Relaxed structures: amorphous Si66B25Li9 oxide

A learned potential made each cell by melting and quenching, and DFT then relaxed it at 0 K.

A cell of the glass, with its volume free (B9Li3O63Si24), relaxed in r2SCAN+rVV10:
99
Lattice="11.1313 0 0 0 11.1313 0 0 0 11.1313" pbc="T T T"
O 6.914 2.52 0.228
O 11.001 5.67 0.366
Si 0.212 7.252 0.49
O 1.335 3.521 0.662
Si 10.94 4.083 0.675
O 1.867 10.019 0.8
O 10.087 8.093 1.017
O 3.96 8.284 1.115
O 5.529 4.522 1.177
B 6.618 1.733 1.339
O 7.921 9.429 1.337
O 7.235 0.521 1.411
O 3.482 2.912 1.449
O 1.474 7.554 1.466
O 5.616 9.896 1.55
B 6.887 10.329 1.459
Si 2.549 8.79 1.641
B 2.21 3.257 1.687
B 5.231 8.537 1.727
O 10.229 3.906 2.118
Si 9.179 8.852 2.111
O 5.797 2.184 2.332
Si 4.795 3.498 2.282
O 5.855 7.639 2.425
O 10.317 1.332 2.698
O 9.987 10.083 2.816
Li 5.341 5.962 2.898
O 1.74 3.3 2.973
O 2.714 9.351 3.171
Si 10.021 2.818 3.293
O 8.805 7.762 3.25
B 9.975 0.187 3.376
O 4.52 4.368 3.535
O 8.51 2.91 3.86
B 1.132 3.938 3.975
O 7.697 5.39 4.002
Si 8.112 6.903 4.409
O 11.104 3.3 4.482
O 1.575 5.099 4.505
Si 3.367 8.959 4.591
O 9.652 0.396 4.707
O 3.165 7.339 4.709
Si 7.812 3.995 4.84
O 4.916 9.366 4.834
O 6.814 7.559 5.097
Si 1.907 6.483 5.241
O 0.608 7.437 5.19
O 7.501 10.102 5.182
O 6.375 3.544 5.427
Si 6.324 9.025 5.542
O 9.233 6.767 5.598
O 2.547 9.736 5.769
Si 8.963 10.51 5.757
O 9.962 9.251 5.898
O 8.786 4.148 6.096
Si 10.422 7.726 6.071
O 4.189 5.059 6.236
Li 0.044 2.986 6.451
Si 5.464 4.098 6.621
O 2.192 6.15 6.834
O 6.205 9.016 7.149
O 8.902 0.071 7.219
B 3.229 5.306 7.161
Si 2.471 10.158 7.312
O 1.652 0.421 7.477
O 4.787 2.871 7.458
O 10.947 4.543 7.454
Si 9.373 4.47 7.567
O 6.305 5.036 7.642
O 10.805 7.514 7.649
O 3.913 10.314 8.019
Li 0.818 5.824 8.199
O 1.709 9.024 8.189
O 8.698 5.756 8.3
O 8.879 3.153 8.431
O 3.159 4.717 8.397
O 0.085 2.05 8.631
Si 0.268 8.569 8.749
Si 6.567 8.84 8.706
Si 3.903 3.284 8.768
Si 7.164 5.762 8.804
Si 9.082 10.682 8.759
Si 1.472 1.266 8.864
O 10.462 9.85 8.931
O 2.73 2.24 9.032
O 6.697 7.277 9.05
O 7.909 9.645 9.098
B 4.273 10.141 9.342
Si 9.804 2.315 9.439
O 5.415 9.479 9.631
O 9.145 0.856 9.713
O 4.861 3.457 10.014
O 0.53 7.698 10.077
O 1.334 0.369 10.202
O 7.041 4.935 10.181
O 3.539 10.622 10.372
O 10.104 3.214 10.741
B 2.263 10.718 10.842
Si 6.11 3.879 10.954

A cell of the glass, with its volume free (B9Li3O63Si24), relaxed in r2SCAN+rVV10:
99
Lattice="11.5238 0 0 0 11.5238 0 0 0 11.5238" pbc="T T T"
O 7.728 5.834 0.071
O 9.118 9.255 0.438
O 8.27 3.302 0.655
O 2.92 10.457 0.888
Si 11.099 4.726 0.954
Si 8.238 1.758 1.079
Si 3.479 2.972 1.119
O 3.214 4.542 1.092
Si 2.402 5.929 1.06
Si 8.184 4.864 1.206
O 11.467 3.195 1.329
B 9.914 8.778 1.349
Si 11.174 1.612 1.412
O 0.826 5.669 1.369
O 4.993 2.634 1.572
O 9.636 1.269 1.685
O 9.748 5.179 1.705
O 4.998 11.501 2.017
O 3.084 6.906 2.137
O 7.173 1.429 2.237
O 2.56 2.262 2.232
O 10.71 8.375 2.181
Si 3.683 10.605 2.301
Si 5.588 1.41 2.457
O 7.21 4.772 2.53
O 0.42 0.937 2.654
O 4.09 9.186 2.903
Si 1.882 1.23 3.266
O 2.71 11.373 3.344
Si 3.761 7.683 3.38
B 7.102 4.103 3.692
Li 11.397 7.454 3.676
O 5.176 7.029 3.874
O 5.246 1.584 4.037
O 8.233 3.589 4.334
O 5.888 3.847 4.308
O 0.96 6.136 4.621
O 2.771 7.686 4.646
O 1.823 1.894 4.719
B 5.36 2.691 4.834
O 10.166 7.554 5.074
B 2.018 6.633 5.215
O 7.245 6.112 5.282
Si 5.984 7.17 5.264
Li 10.903 5.815 5.415
O 6.611 8.654 5.419
B 8.496 3.831 5.634
B 1.507 2.225 5.988
O 9.192 4.996 5.996
O 4.906 2.595 6.115
B 8.352 6.112 6.082
O 8.664 9.521 6.326
Si 9.643 8.213 6.394
B 7.309 9.25 6.435
O 0.285 1.883 6.527
O 2.469 6.197 6.475
O 5.076 6.804 6.542
O 8.067 3.051 6.663
O 2.367 2.924 6.772
O 8.593 7.057 7.043
Si 3.895 3.065 7.275
Si 3.834 6.135 7.321
O 10.814 8.466 7.512
O 6.661 9.575 7.588
O 4.2 4.592 7.664
Si 11.348 1.966 8.077
O 9.738 1.769 8.176
Si 8.554 2.865 8.202
O 11.024 6.013 8.524
O 4.031 2.144 8.593
O 0.114 3.442 8.706
B 7.231 10.064 8.727
O 3.711 6.861 8.757
Si 11.282 7.596 8.788
O 0.498 0.792 8.945
O 9.126 4.249 8.911
O 7.32 2.374 9.086
O 1.303 7.812 9.111
O 6.927 11.328 9.081
Si 10.705 4.631 9.283
O 8.053 9.269 9.497
Si 2.719 7.517 9.829
Li 7.861 5.679 9.865
O 3.36 0.016 9.995
Si 6.946 1.099 10.018
O 10.35 8.069 10.044
O 10.167 10.755 10.044
Si 3.984 1.5 10.063
O 3.356 8.923 10.312
Si 9.419 9.358 10.334
Si 0.077 11.48 10.269
O 1.135 10.3 10.536
O 5.491 1.366 10.621
Si 2.73 10.312 10.825
O 10.887 4.812 10.859
O 2.507 6.554 11.099
O 7.963 0.899 11.248
O 3.177 2.386 11.153
O 0.07 0.969 11.512
